Relaxed structures from a DFT study of the reaction SiH3* → SiH2* + H* (decomposition of an adsorbed fragment; the group's H moves to a surface Si atom that is three or more bonds from its site, and its Si atom bonds to a surface Ge atom that is two bonds from its site) at the two atoms of one dimer (Si-SiH3 and Si-H) on otherwise clean Si0.5Ge0.5(001)-2×1, strained to the lattice of Si (−2.0%)

They can include metastable forms and reference structures, such as a clean host or a free molecule. Learned potentials proposed many of the starting structures, and made any amorphous part.

A slab (Ge55H36Si58), relaxed in r2SCAN+rVV10 with the first 64 atoms held:
149
Lattice="15.3748 0 0 0 15.3748 0 0 0 25" pbc="T T F"
H 1.922 0.803 6.033
H 5.766 0.766 6
H 9.609 0.803 6.033
H 13.453 0.766 6
H 1.922 3.04 6.033
H 9.609 3.04 6.033
H 5.766 3.078 6
H 13.453 3.078 6
H 1.922 4.647 6.033
H 5.766 4.647 6.033
H 9.609 4.61 6
H 13.453 4.61 6
H 1.922 6.884 6.033
H 5.766 6.884 6.033
H 9.609 6.921 6
H 13.453 6.921 6
H 1.922 8.453 6
H 5.766 8.453 6
H 9.609 8.453 6
H 13.453 8.491 6.033
H 13.453 10.728 6.033
H 1.922 10.765 6
H 5.766 10.765 6
H 9.609 10.765 6
H 1.922 12.335 6.033
H 5.766 12.335 6.033
H 9.609 12.297 6
H 13.453 12.335 6.033
H 1.922 14.571 6.033
H 5.766 14.571 6.033
H 9.609 14.609 6
H 13.453 14.571 6.033
Si 1.922 1.922 7.018
Ge 5.766 1.922 7.018
Si 9.609 1.922 7.018
Ge 13.453 1.922 7.018
Si 1.922 5.766 7.018
Si 5.766 5.766 7.018
Ge 9.609 5.766 7.018
Ge 13.453 5.766 7.018
Ge 1.922 9.609 7.018
Ge 5.766 9.609 7.018
Ge 9.609 9.609 7.018
Si 13.453 9.609 7.018
Si 1.922 13.453 7.018
Si 5.766 13.453 7.018
Ge 9.609 13.453 7.018
Si 13.453 13.453 7.018
Si 0 1.922 8.424
Ge 3.844 1.922 8.424
Si 7.687 1.922 8.424
Ge 11.531 1.922 8.424
Ge 0 5.766 8.424
Si 3.844 5.766 8.424
Ge 7.687 5.766 8.424
Ge 11.531 5.766 8.424
Ge 0 9.609 8.424
Si 3.844 9.609 8.424
Si 7.687 9.609 8.424
Si 11.531 9.609 8.424
Ge 0 13.453 8.424
Ge 3.844 13.453 8.424
Si 7.687 13.453 8.424
Si 11.531 13.453 8.424
Si 7.694 0.002 9.778
Si 15.345 0.028 9.807
Ge 7.63 3.818 9.843
Si 11.561 3.84 9.827
Ge 15.292 3.813 9.839
Si 3.853 3.87 9.789
Si 0.02 7.688 9.821
Ge 3.886 7.69 9.817
Ge 7.7 7.712 9.844
Ge 11.582 7.716 9.844
Ge 3.845 11.502 9.839
Si 7.67 11.529 9.789
Si 11.526 11.532 9.774
Si 15.339 11.532 9.821
Ge 3.873 0 9.867
Ge 11.579 15.343 9.864
Si 1.887 0.033 11.122
Ge 1.925 3.815 11.143
Si 1.932 7.723 11.13
Si 1.87 11.512 11.134
Si 9.602 11.529 11.101
Si 9.585 15.359 11.14
Ge 9.621 3.796 11.171
Si 9.647 7.709 11.172
Si 13.511 -0.001 11.306
Si 13.396 3.814 11.3
Ge 5.689 3.855 11.327
Ge 13.532 7.708 11.317
Ge 5.786 11.519 11.312
Ge 13.418 11.546 11.268
Ge 5.835 15.373 11.311
Ge 5.791 7.702 11.353
Si 1.924 1.887 12.511
Si 9.59 1.856 12.528
Ge 1.921 5.798 12.518
Ge 9.6 5.775 12.54
Si 1.908 9.619 12.48
Si 9.577 9.631 12.462
Si 9.575 13.439 12.456
Ge 1.897 13.471 12.479
Si 13.43 1.913 12.689
Si 13.504 9.638 12.733
Si 13.48 13.47 12.717
Ge 5.71 1.918 12.805
Ge 13.513 5.729 12.765
Ge 5.791 5.772 12.837
Ge 5.773 13.449 12.811
Ge 5.78 9.622 12.853
Ge 0.041 2.044 14.027
Ge 11.462 9.568 13.985
Si 0.104 9.713 14.016
Si 0.049 13.283 14.043
Ge 11.447 13.627 14.002
Si 3.676 1.778 14.073
Ge 11.455 1.828 14.052
Ge 7.765 2.007 14.135
Si 0.117 5.638 14.123
Ge 11.499 5.811 14.14
Si 3.686 9.509 14.051
Si 7.866 9.694 14.059
Si 7.827 13.327 14.058
Si 3.722 13.614 14.078
Ge 7.823 5.718 14.188
Ge 3.758 5.94 14.175
Si 0.957 7.692 14.802
Ge 2.816 11.565 14.846
Si 8.696 15.336 14.835
Ge 2.818 3.84 14.912
Si 10.513 3.823 14.876
Ge 10.493 11.59 14.873
Ge 0.909 15.323 14.9
Si 10.762 7.734 15.331
Si 8.373 7.768 15.312
Si 0.515 11.499 15.534
Si 0.516 3.836 15.608
Si 3.152 7.793 15.603
Si 8.21 11.521 15.557
Ge 3.285 0.002 15.718
Ge 10.975 0.008 15.714
Ge 8.274 3.83 15.791
H 11.36 7.805 16.694
H 6.169 8.627 17.391
Si 7.486 7.942 17.474
H 7.286 6.588 18.054
H 8.384 8.72 18.363

A slab (Ge55H36Si58), relaxed in r2SCAN+rVV10 with the first 64 atoms held:
149
Lattice="15.3748 0 0 0 15.3748 0 0 0 25" pbc="T T F"
H 1.922 0.803 6.033
H 5.766 0.766 6
H 9.609 0.803 6.033
H 13.453 0.766 6
H 1.922 3.04 6.033
H 9.609 3.04 6.033
H 5.766 3.078 6
H 13.453 3.078 6
H 1.922 4.647 6.033
H 5.766 4.647 6.033
H 9.609 4.61 6
H 13.453 4.61 6
H 1.922 6.884 6.033
H 5.766 6.884 6.033
H 9.609 6.921 6
H 13.453 6.921 6
H 1.922 8.453 6
H 5.766 8.453 6
H 9.609 8.453 6
H 13.453 8.491 6.033
H 13.453 10.728 6.033
H 1.922 10.765 6
H 5.766 10.765 6
H 9.609 10.765 6
H 1.922 12.335 6.033
H 5.766 12.335 6.033
H 9.609 12.297 6
H 13.453 12.335 6.033
H 1.922 14.571 6.033
H 5.766 14.571 6.033
H 9.609 14.609 6
H 13.453 14.571 6.033
Si 1.922 1.922 7.018
Ge 5.766 1.922 7.018
Si 9.609 1.922 7.018
Ge 13.453 1.922 7.018
Si 1.922 5.766 7.018
Si 5.766 5.766 7.018
Ge 9.609 5.766 7.018
Ge 13.453 5.766 7.018
Ge 1.922 9.609 7.018
Ge 5.766 9.609 7.018
Ge 9.609 9.609 7.018
Si 13.453 9.609 7.018
Si 1.922 13.453 7.018
Si 5.766 13.453 7.018
Ge 9.609 13.453 7.018
Si 13.453 13.453 7.018
Si 0 1.922 8.424
Ge 3.844 1.922 8.424
Si 7.687 1.922 8.424
Ge 11.531 1.922 8.424
Ge 0 5.766 8.424
Si 3.844 5.766 8.424
Ge 7.687 5.766 8.424
Ge 11.531 5.766 8.424
Ge 0 9.609 8.424
Si 3.844 9.609 8.424
Si 7.687 9.609 8.424
Si 11.531 9.609 8.424
Ge 0 13.453 8.424
Ge 3.844 13.453 8.424
Si 7.687 13.453 8.424
Si 11.531 13.453 8.424
Si 7.666 0 9.79
Si 15.318 0.029 9.814
Ge 7.676 3.816 9.834
Si 11.604 3.845 9.83
Ge 15.33 3.815 9.845
Si 3.893 3.868 9.787
Ge 3.824 7.688 9.818
Ge 7.658 7.714 9.842
Ge 11.544 7.719 9.841
Si 15.343 7.686 9.825
Ge 3.879 11.504 9.834
Si 7.702 11.527 9.771
Si 11.562 11.532 9.778
Si 15.366 11.533 9.816
Ge 11.546 15.342 9.863
Ge 3.833 15.373 9.873
Si 1.849 0.027 11.148
Ge 1.978 3.813 11.144
Si 1.867 7.714 11.145
Si 1.908 11.51 11.118
Si 9.626 11.524 11.085
Ge 9.667 3.804 11.168
Si 9.596 7.723 11.164
Si 9.555 15.348 11.156
Si 13.466 0.007 11.302
Ge 5.749 3.839 11.313
Si 13.443 3.833 11.313
Ge 5.731 7.7 11.335
Ge 13.475 7.713 11.326
Ge 5.839 11.527 11.29
Ge 13.469 11.543 11.277
Ge 5.788 15.366 11.318
Si 1.923 1.895 12.523
Si 9.6 1.864 12.524
Ge 1.918 5.785 12.539
Ge 9.668 5.792 12.52
Si 1.906 9.628 12.468
Si 9.648 9.641 12.459
Ge 1.907 13.446 12.494
Si 9.593 13.411 12.46
Si 13.442 1.923 12.688
Si 13.48 9.64 12.75
Si 13.498 13.482 12.707
Ge 5.721 1.918 12.814
Ge 13.478 5.745 12.793
Ge 5.748 5.766 12.807
Ge 5.751 9.626 12.813
Ge 5.794 13.434 12.814
Ge 0.043 1.871 14.04
Si 0.1 9.55 14
Si 7.844 9.619 13.996
Si 3.675 9.706 14.037
Ge 11.452 9.68 14.029
Ge 11.471 13.323 13.985
Ge 7.79 1.775 14.119
Si 3.688 1.997 14.082
Ge 11.474 2.06 14.063
Si 0.092 5.915 14.123
Ge 7.798 5.85 14.118
Si 3.745 13.276 14.08
Si 7.843 13.543 14.074
Si 0.048 13.573 14.072
Ge 3.76 5.635 14.223
Ge 11.453 5.722 14.161
Si 2.801 7.699 14.818
Si 0.949 11.567 14.781
Si 8.782 11.572 14.827
Si 0.954 3.896 14.852
Ge 2.854 15.31 14.882
Ge 10.553 15.363 14.872
Ge 8.777 3.816 14.986
Si 10.888 7.741 15.294
Si 8.495 7.793 15.322
Si 0.575 7.77 15.52
Si 11.073 3.847 15.65
Si 8.267 15.3 15.616
Ge 0.475 0.001 15.69
Ge 3.222 11.488 15.666
Ge 11.055 11.527 15.683
Ge 3.213 3.741 15.755
H 11.405 7.815 16.692
H 5.968 7.922 17.188
Si 7.441 7.898 17.401
H 7.841 9.136 18.12
H 7.789 6.713 18.226

A slab (Ge55H36Si58), relaxed in r2SCAN+rVV10 with the first 64 atoms held:
149
Lattice="15.3748 0 0 0 15.3748 0 0 0 25" pbc="T T F"
H 1.922 0.803 6.033
H 5.766 0.766 6
H 9.609 0.803 6.033
H 13.453 0.766 6
H 1.922 3.04 6.033
H 9.609 3.04 6.033
H 5.766 3.078 6
H 13.453 3.078 6
H 1.922 4.647 6.033
H 5.766 4.647 6.033
H 9.609 4.61 6
H 13.453 4.61 6
H 1.922 6.884 6.033
H 5.766 6.884 6.033
H 9.609 6.921 6
H 13.453 6.921 6
H 1.922 8.453 6
H 5.766 8.453 6
H 9.609 8.453 6
H 13.453 8.491 6.033
H 13.453 10.728 6.033
H 1.922 10.765 6
H 5.766 10.765 6
H 9.609 10.765 6
H 1.922 12.335 6.033
H 5.766 12.335 6.033
H 9.609 12.297 6
H 13.453 12.335 6.033
H 1.922 14.571 6.033
H 5.766 14.571 6.033
H 9.609 14.609 6
H 13.453 14.571 6.033
Si 1.922 1.922 7.018
Ge 5.766 1.922 7.018
Si 9.609 1.922 7.018
Ge 13.453 1.922 7.018
Si 1.922 5.766 7.018
Si 5.766 5.766 7.018
Ge 9.609 5.766 7.018
Ge 13.453 5.766 7.018
Ge 1.922 9.609 7.018
Ge 5.766 9.609 7.018
Ge 9.609 9.609 7.018
Si 13.453 9.609 7.018
Si 1.922 13.453 7.018
Si 5.766 13.453 7.018
Ge 9.609 13.453 7.018
Si 13.453 13.453 7.018
Si 0 1.922 8.424
Ge 3.844 1.922 8.424
Si 7.687 1.922 8.424
Ge 11.531 1.922 8.424
Ge 0 5.766 8.424
Si 3.844 5.766 8.424
Ge 7.687 5.766 8.424
Ge 11.531 5.766 8.424
Ge 0 9.609 8.424
Si 3.844 9.609 8.424
Si 7.687 9.609 8.424
Si 11.531 9.609 8.424
Ge 0 13.453 8.424
Ge 3.844 13.453 8.424
Si 7.687 13.453 8.424
Si 11.531 13.453 8.424
Si 7.677 0.001 9.8
Si 15.319 0.028 9.81
Ge 15.325 3.821 9.839
Si 3.887 3.875 9.786
Ge 3.832 7.682 9.816
Ge 7.668 7.71 9.846
Ge 11.567 7.703 9.826
Si 15.355 7.687 9.82
Ge 3.865 11.507 9.818
Si 7.694 11.534 9.765
Si 11.581 11.545 9.761
Si 15.372 11.533 9.81
Ge 7.665 3.807 9.858
Si 11.566 3.837 9.866
Ge 11.534 15.339 9.873
Ge 3.844 15.372 9.88
Si 9.643 11.531 11.037
Si 1.85 0.028 11.143
Ge 1.97 3.821 11.141
Si 1.876 7.718 11.142
Si 9.63 7.675 11.135
Si 1.908 11.509 11.117
Si 9.551 15.311 11.198
Si 13.464 0.006 11.295
Ge 9.625 3.821 11.263
Ge 5.729 3.882 11.328
Si 13.436 3.866 11.303
Ge 5.734 7.684 11.332
Ge 13.491 7.725 11.312
Ge 5.812 11.523 11.26
Ge 13.48 11.543 11.263
Ge 5.805 15.366 11.336
Si 9.723 9.63 12.326
Si 1.915 1.898 12.513
Ge 1.908 5.79 12.54
Si 1.925 9.629 12.471
Ge 1.892 13.447 12.489
Si 9.541 13.366 12.502
Si 9.576 1.779 12.637
Si 13.477 1.948 12.648
Ge 9.573 5.827 12.616
Si 13.488 9.645 12.736
Si 13.496 13.476 12.697
Ge 5.681 1.942 12.797
Ge 13.461 5.776 12.795
Ge 5.763 9.627 12.767
Ge 5.763 13.409 12.809
Ge 5.792 5.793 12.866
Si 7.935 9.661 13.742
Ge 0.047 1.888 14.034
Ge 11.545 2.145 14.034
Si 0.106 9.559 13.986
Si 3.705 9.705 14.031
Ge 11.449 9.75 13.971
Ge 11.467 13.292 13.962
Si 3.665 2.008 14.081
Si 0.079 5.938 14.125
Si 3.723 13.267 14.077
Si 7.773 13.255 14.121
Si 0.038 13.577 14.068
Ge 7.683 2.12 14.188
Ge 3.758 5.642 14.211
Ge 11.433 5.867 14.163
Ge 7.789 5.84 14.295
Si 8.423 0.001 14.848
Ge 10.789 0.033 14.834
Si 0.947 3.92 14.844
Si 2.808 7.706 14.814
Si 0.947 11.572 14.776
Ge 2.85 15.311 14.874
Si 10.807 7.874 15.284
Si 8.413 7.984 15.295
Si 8.516 11.321 15.288
Si 10.783 3.944 15.39
Si 0.581 7.791 15.516
Ge 0.468 0.01 15.679
Ge 3.219 11.481 15.662
Ge 10.995 11.514 15.665
Ge 3.203 3.757 15.752
Ge 8.318 3.914 15.778
H 6.078 9.677 16.596
H 11.518 3.813 16.682
H 11.371 7.952 16.664
Si 7.563 9.688 16.76
H 7.862 9.69 18.22

A slab (Ge55H36Si58), relaxed in r2SCAN+rVV10 with the first 64 atoms held:
149
Lattice="15.3748 0 0 0 15.3748 0 0 0 25" pbc="T T F"
H 1.922 0.803 6.033
H 5.766 0.766 6
H 9.609 0.803 6.033
H 13.453 0.766 6
H 1.922 3.04 6.033
H 9.609 3.04 6.033
H 5.766 3.078 6
H 13.453 3.078 6
H 1.922 4.647 6.033
H 5.766 4.647 6.033
H 9.609 4.61 6
H 13.453 4.61 6
H 1.922 6.884 6.033
H 5.766 6.884 6.033
H 9.609 6.921 6
H 13.453 6.921 6
H 1.922 8.453 6
H 5.766 8.453 6
H 9.609 8.453 6
H 13.453 8.491 6.033
H 13.453 10.728 6.033
H 1.922 10.765 6
H 5.766 10.765 6
H 9.609 10.765 6
H 1.922 12.335 6.033
H 5.766 12.335 6.033
H 9.609 12.297 6
H 13.453 12.335 6.033
H 1.922 14.571 6.033
H 5.766 14.571 6.033
H 9.609 14.609 6
H 13.453 14.571 6.033
Si 1.922 1.922 7.018
Ge 5.766 1.922 7.018
Si 9.609 1.922 7.018
Ge 13.453 1.922 7.018
Si 1.922 5.766 7.018
Si 5.766 5.766 7.018
Ge 9.609 5.766 7.018
Ge 13.453 5.766 7.018
Ge 1.922 9.609 7.018
Ge 5.766 9.609 7.018
Ge 9.609 9.609 7.018
Si 13.453 9.609 7.018
Si 1.922 13.453 7.018
Si 5.766 13.453 7.018
Ge 9.609 13.453 7.018
Si 13.453 13.453 7.018
Si 0 1.922 8.424
Ge 3.844 1.922 8.424
Si 7.687 1.922 8.424
Ge 11.531 1.922 8.424
Ge 0 5.766 8.424
Si 3.844 5.766 8.424
Ge 7.687 5.766 8.424
Ge 11.531 5.766 8.424
Ge 0 9.609 8.424
Si 3.844 9.609 8.424
Si 7.687 9.609 8.424
Si 11.531 9.609 8.424
Ge 0 13.453 8.424
Ge 3.844 13.453 8.424
Si 7.687 13.453 8.424
Si 11.531 13.453 8.424
Si 15.307 0.028 9.821
Ge 7.667 3.817 9.833
Si 11.559 3.847 9.838
Ge 15.3 3.818 9.847
Si 3.881 3.879 9.811
Ge 3.86 7.684 9.8
Ge 7.677 7.713 9.836
Ge 11.555 7.702 9.82
Si 15.355 7.685 9.813
Si -0.001 11.532 9.821
Ge 3.885 11.505 9.836
Si 7.709 11.534 9.764
Si 11.569 11.546 9.754
Si 7.674 15.371 9.802
Ge 11.523 15.336 9.88
Ge 3.842 15.37 9.89
Si 1.897 7.734 11.1
Si 9.626 7.702 11.142
Si 1.916 11.518 11.134
Si 9.648 11.572 11.053
Si 1.839 0.041 11.154
Ge 1.936 3.821 11.164
Ge 9.628 3.828 11.209
Si 9.541 15.317 11.207
Ge 5.755 3.843 11.329
Si 13.405 3.806 11.305
Ge 5.754 7.694 11.328
Ge 13.487 7.705 11.297
Ge 5.845 11.549 11.281
Ge 13.464 11.561 11.252
Ge 5.804 15.349 11.345
Si 13.453 15.366 11.314
Si 9.744 9.655 12.324
Si 9.586 1.867 12.529
Ge 1.984 5.846 12.522
Si 2.01 9.606 12.467
Si 9.545 13.381 12.537
Ge 1.909 13.458 12.51
Si 1.908 1.901 12.559
Ge 9.602 5.826 12.586
Si 13.406 1.907 12.703
Si 13.435 9.639 12.685
Si 13.451 13.465 12.729
Ge 5.738 1.916 12.825
Ge 13.384 5.735 12.751
Ge 5.801 5.771 12.827
Ge 5.812 9.637 12.766
Ge 5.85 13.421 12.866
Si 7.973 9.667 13.755
Si 0.063 9.642 13.903
Si 0.025 5.708 14.037
Si 3.767 9.696 14.036
Ge 11.448 9.718 13.995
Ge 11.44 13.252 14.034
Ge 0 1.799 14.079
Ge 7.797 1.764 14.144
Si 3.701 1.995 14.09
Ge 11.438 2.036 14.077
Si 3.767 13.299 14.073
Si 0.026 13.532 14.073
Ge 3.778 5.682 14.171
Ge 11.403 5.738 14.203
Si 7.865 13.376 14.21
Ge 7.769 5.932 14.282
Si 1.044 3.772 14.834
Si 0.933 7.687 14.752
Si 1.046 11.575 14.77
Ge 2.864 15.313 14.903
Ge 10.541 15.317 14.884
Ge 8.755 3.831 15.034
Si 3.254 7.748 15.241
Si 10.868 7.803 15.275
Si 8.481 8.01 15.327
Si 8.521 11.344 15.287
Ge 3.297 11.489 15.641
Si 8.27 15.264 15.615
Ge 3.28 3.78 15.726
Si 11.058 3.832 15.662
Ge 11.004 11.46 15.72
Ge 0.477 15.312 15.704
H 6.099 9.633 16.574
H 3.477 7.837 16.714
H 11.43 7.901 16.656
Si 7.582 9.709 16.764
H 7.849 9.688 18.231

A slab (Ge55H36Si58), relaxed in r2SCAN+rVV10 with the first 64 atoms held:
149
Lattice="15.3748 0 0 0 15.3748 0 0 0 25" pbc="T T F"
H 1.922 0.803 6.033
H 5.766 0.766 6
H 9.609 0.803 6.033
H 13.453 0.766 6
H 1.922 3.04 6.033
H 9.609 3.04 6.033
H 5.766 3.078 6
H 13.453 3.078 6
H 1.922 4.647 6.033
H 5.766 4.647 6.033
H 9.609 4.61 6
H 13.453 4.61 6
H 1.922 6.884 6.033
H 5.766 6.884 6.033
H 9.609 6.921 6
H 13.453 6.921 6
H 1.922 8.453 6
H 5.766 8.453 6
H 9.609 8.453 6
H 13.453 8.491 6.033
H 13.453 10.728 6.033
H 1.922 10.765 6
H 5.766 10.765 6
H 9.609 10.765 6
H 1.922 12.335 6.033
H 5.766 12.335 6.033
H 9.609 12.297 6
H 13.453 12.335 6.033
H 1.922 14.571 6.033
H 5.766 14.571 6.033
H 9.609 14.609 6
H 13.453 14.571 6.033
Si 1.922 1.922 7.018
Ge 5.766 1.922 7.018
Si 9.609 1.922 7.018
Ge 13.453 1.922 7.018
Si 1.922 5.766 7.018
Si 5.766 5.766 7.018
Ge 9.609 5.766 7.018
Ge 13.453 5.766 7.018
Ge 1.922 9.609 7.018
Ge 5.766 9.609 7.018
Ge 9.609 9.609 7.018
Si 13.453 9.609 7.018
Si 1.922 13.453 7.018
Si 5.766 13.453 7.018
Ge 9.609 13.453 7.018
Si 13.453 13.453 7.018
Si 0 1.922 8.424
Ge 3.844 1.922 8.424
Si 7.687 1.922 8.424
Ge 11.531 1.922 8.424
Ge 0 5.766 8.424
Si 3.844 5.766 8.424
Ge 7.687 5.766 8.424
Ge 11.531 5.766 8.424
Ge 0 9.609 8.424
Si 3.844 9.609 8.424
Si 7.687 9.609 8.424
Si 11.531 9.609 8.424
Ge 0 13.453 8.424
Ge 3.844 13.453 8.424
Si 7.687 13.453 8.424
Si 11.531 13.453 8.424
Si 7.673 -0.001 9.806
Si 15.313 0.024 9.812
Ge 7.662 3.819 9.835
Ge 15.319 3.817 9.844
Si 3.889 3.871 9.791
Si 11.582 3.852 9.841
Ge 3.821 7.684 9.807
Ge 7.669 7.708 9.844
Ge 11.563 7.7 9.83
Si 15.355 7.686 9.818
Si -0.001 11.534 9.817
Ge 3.882 11.509 9.83
Si 7.705 11.533 9.769
Si 11.583 11.545 9.762
Ge 11.522 15.341 9.883
Ge 3.835 15.368 9.877
Si 9.652 11.57 11.046
Si 1.844 0.02 11.145
Ge 1.968 3.811 11.14
Si 1.873 7.718 11.143
Si 9.622 7.705 11.149
Si 1.916 11.51 11.119
Ge 9.635 3.83 11.192
Si 9.537 15.32 11.221
Ge 5.745 3.849 11.327
Si 13.428 3.837 11.314
Ge 5.725 7.706 11.312
Ge 13.492 7.725 11.31
Ge 5.834 11.54 11.284
Ge 13.478 11.548 11.274
Ge 5.791 15.335 11.331
Si 13.46 15.363 11.298
Si 9.733 9.658 12.332
Si 1.916 1.891 12.514
Si 9.595 1.891 12.54
Ge 1.906 5.784 12.531
Si 1.93 9.628 12.472
Ge 1.897 13.443 12.5
Si 9.541 13.377 12.541
Ge 9.606 5.804 12.591
Si 13.459 1.913 12.665
Si 13.493 9.641 12.739
Si 13.468 13.474 12.725
Ge 5.688 1.905 12.795
Ge 5.732 5.793 12.815
Ge 13.487 5.764 12.779
Ge 5.771 9.626 12.775
Ge 5.815 13.415 12.863
Si 7.946 9.673 13.747
Ge 0.043 1.874 14.036
Ge 11.498 1.938 14.031
Si 0.113 9.56 13.985
Si 3.71 9.705 14.035
Ge 11.459 9.72 13.982
Ge 11.454 13.225 14.026
Ge 7.739 1.761 14.112
Si 3.67 1.986 14.077
Ge 11.466 5.835 14.149
Si 0.089 5.932 14.128
Si 3.74 13.264 14.081
Si 0.032 13.576 14.073
Ge 3.741 5.639 14.214
Ge 7.715 5.978 14.235
Si 7.84 13.358 14.191
Si 0.947 3.906 14.839
Si 2.806 7.71 14.815
Si 0.949 11.576 14.78
Ge 2.849 15.295 14.885
Ge 10.529 15.272 14.875
Ge 8.48 3.846 15.086
Si 10.902 3.846 15.313
Si 10.842 7.831 15.289
Si 8.458 8.018 15.323
Si 8.505 11.342 15.287
Si 0.58 7.791 15.518
Si 8.251 15.264 15.565
Ge 0.469 0.003 15.688
Ge 3.206 3.74 15.744
Ge 10.986 11.449 15.724
Ge 3.221 11.48 15.665
H 6.072 9.637 16.578
H 11.322 3.766 16.74
H 11.407 7.898 16.668
Si 7.553 9.713 16.761
H 7.836 9.679 18.224

A slab (Ge55H36Si58), relaxed in r2SCAN+rVV10 with the first 64 atoms held:
149
Lattice="15.3748 0 0 0 15.3748 0 0 0 25" pbc="T T F"
H 1.922 0.803 6.033
H 5.766 0.766 6
H 9.609 0.803 6.033
H 13.453 0.766 6
H 1.922 3.04 6.033
H 9.609 3.04 6.033
H 5.766 3.078 6
H 13.453 3.078 6
H 1.922 4.647 6.033
H 5.766 4.647 6.033
H 9.609 4.61 6
H 13.453 4.61 6
H 1.922 6.884 6.033
H 5.766 6.884 6.033
H 9.609 6.922 6
H 13.453 6.922 6
H 1.922 8.453 6
H 5.766 8.453 6
H 9.609 8.453 6
H 13.453 8.491 6.033
H 13.453 10.728 6.033
H 1.922 10.765 6
H 5.766 10.765 6
H 9.609 10.765 6
H 1.922 12.335 6.033
H 5.766 12.335 6.033
H 9.609 12.297 6
H 13.453 12.335 6.033
H 1.922 14.571 6.033
H 5.766 14.571 6.033
H 9.609 14.609 6
H 13.453 14.571 6.033
Si 1.922 1.922 7.018
Ge 5.766 1.922 7.018
Si 9.609 1.922 7.018
Ge 13.453 1.922 7.018
Si 1.922 5.766 7.018
Si 5.766 5.766 7.018
Ge 9.609 5.766 7.018
Ge 13.453 5.766 7.018
Ge 1.922 9.609 7.018
Ge 5.766 9.609 7.018
Ge 9.609 9.609 7.018
Si 13.453 9.609 7.018
Si 1.922 13.453 7.018
Si 5.766 13.453 7.018
Ge 9.609 13.453 7.018
Si 13.453 13.453 7.018
Si 0 1.922 8.424
Ge 3.844 1.922 8.424
Si 7.687 1.922 8.424
Ge 11.531 1.922 8.424
Ge 0 5.766 8.424
Si 3.844 5.766 8.424
Ge 7.687 5.766 8.424
Ge 11.531 5.766 8.424
Ge 0 9.609 8.424
Si 3.844 9.609 8.424
Si 7.687 9.609 8.424
Si 11.531 9.609 8.424
Ge 0 13.453 8.424
Ge 3.844 13.453 8.424
Si 7.687 13.453 8.424
Si 11.531 13.453 8.424
Si 7.668 0.003 9.802
Si 15.312 0.029 9.816
Ge 7.669 3.814 9.827
Si 11.625 3.831 9.805
Ge 15.341 3.813 9.842
Si 3.888 3.86 9.777
Ge 3.823 7.695 9.809
Ge 7.663 7.716 9.84
Ge 11.564 7.736 9.825
Si 15.353 7.69 9.821
Ge 3.881 11.5 9.844
Si 7.699 11.525 9.783
Si 11.537 11.524 9.799
Si 15.353 11.531 9.822
Ge 3.838 0.001 9.882
Ge 11.523 15.35 9.879
Si 1.845 0.025 11.147
Ge 1.985 3.812 11.147
Ge 9.688 3.763 11.109
Si 1.873 7.713 11.144
Si 9.622 7.764 11.133
Si 1.9 11.51 11.118
Si 9.601 11.505 11.136
Si 9.537 0.003 11.205
Ge 5.796 -0.001 11.341
Si 13.456 0.004 11.305
Ge 5.732 3.817 11.296
Si 13.451 3.822 11.299
Ge 5.725 7.714 11.318
Ge 13.488 7.727 11.314
Ge 5.843 11.515 11.315
Ge 13.451 11.539 11.291
Ge 9.77 5.785 12.349
Si 1.912 1.892 12.523
Ge 1.951 5.786 12.542
Si 1.893 9.627 12.467
Si 9.583 9.613 12.545
Ge 1.899 13.444 12.496
Si 9.577 13.419 12.481
Si 9.533 1.916 12.579
Si 13.433 1.923 12.688
Ge 13.537 5.746 12.746
Ge 5.742 5.763 12.736
Si 13.481 13.483 12.72
Ge 5.759 9.606 12.849
Si 13.456 9.633 12.771
Ge 5.787 13.432 12.827
Ge 5.732 1.927 12.851
Ge 7.901 5.767 13.78
Ge 0.034 1.866 14.045
Ge 11.448 1.995 14.044
Ge 11.496 5.788 14.043
Si 0.09 9.541 14.004
Si 3.663 9.699 14.03
Ge 11.456 13.312 14.01
Si 3.677 1.991 14.079
Si 0.118 5.912 14.116
Ge 11.419 9.657 14.07
Si 3.734 13.271 14.085
Si 7.834 13.517 14.093
Si 0.039 13.568 14.075
Ge 7.772 1.897 14.239
Ge 3.802 5.633 14.228
Si 7.789 9.515 14.168
Si 0.962 3.889 14.845
Si 2.809 7.686 14.814
Si 0.939 11.56 14.782
Si 8.745 11.524 14.886
Ge 2.846 15.307 14.889
Ge 10.497 15.334 14.901
Si 10.828 3.912 15.314
Si 8.457 7.514 15.31
Si 10.84 7.689 15.285
Ge 8.402 4.033 15.418
Si 0.581 7.762 15.523
Si 8.231 15.31 15.626
Ge 3.219 3.737 15.749
Ge 3.21 11.479 15.664
Ge 11.029 11.518 15.701
Ge 0.465 15.369 15.693
H 11.461 3.881 16.664
H 11.39 7.68 16.673
H 6.155 5.873 16.767
Si 7.644 5.875 16.863
H 8.018 5.92 18.306
